Relaxed crystal structures

CoNb4Te4 (Pbam), relaxed in r2SCAN+rVV10:
{"group": "Pbam", "cell": {"a": 10.575, "b": 18.338, "c": 4.823}, "sites": [["Co", "4e", 0, 0, 0.25], ["Nb", "4g", 0.0649, 0.1204, 0], ["Nb", "4g", 0.2108, 0.9639, 0], ["Nb", "4h", 0.1031, 0.8892, 0.5], ["Nb", "4h", 0.1942, 0.06, 0.5], ["Te", "4g", 0.1673, 0.6022, 0], ["Te", "4g", 0.1746, 0.8113, 0], ["Te", "4h", 0.1069, 0.2066, 0.5], ["Te", "4h", 0.142, 0.4365, 0.5]]}

CuNbTe2 (Pm), no spin, relaxed in r2SCAN+rVV10:
{"group": "Pm", "cell": {"a": 6.71, "b": 3.782, "c": 7.573, "beta": 106.85}, "sites": [["Cu", "1a", 0.115, 0, 0.11], ["Cu", "1b", 0.7099, 0.5, 0.1526], ["Nb", "1a", 0.3787, 0, 0.562], ["Nb", "1b", 0.7395, 0.5, 0.5334], ["Te", "1a", 0.5251, 0, 0.261], ["Te", "1b", 0.5662, 0.5, 0.8165], ["Te", "1a", 1.0422, 0, 0.7552], ["Te", "1b", 0.0768, 0.5, 0.3471]]}

CuNb2Te4 (P21/m), relaxed in r2SCAN+rVV10:
{"group": "P2_1/m", "cell": {"a": 6.719, "b": 3.705, "c": 14.912, "beta": 110.85}, "sites": [["Cu", "2e", 0.113, 0.25, 0.0455], ["Nb", "2e", 0.3591, 0.25, 0.2552], ["Nb", "2e", 0.7176, 0.75, 0.2474], ["Te", "2e", 0.5188, 0.25, 0.1056], ["Te", "2e", 0.024, 0.75, 0.1468], ["Te", "2e", 1.045, 0.25, 0.3525], ["Te", "2e", 0.5638, 0.75, 0.396]]}
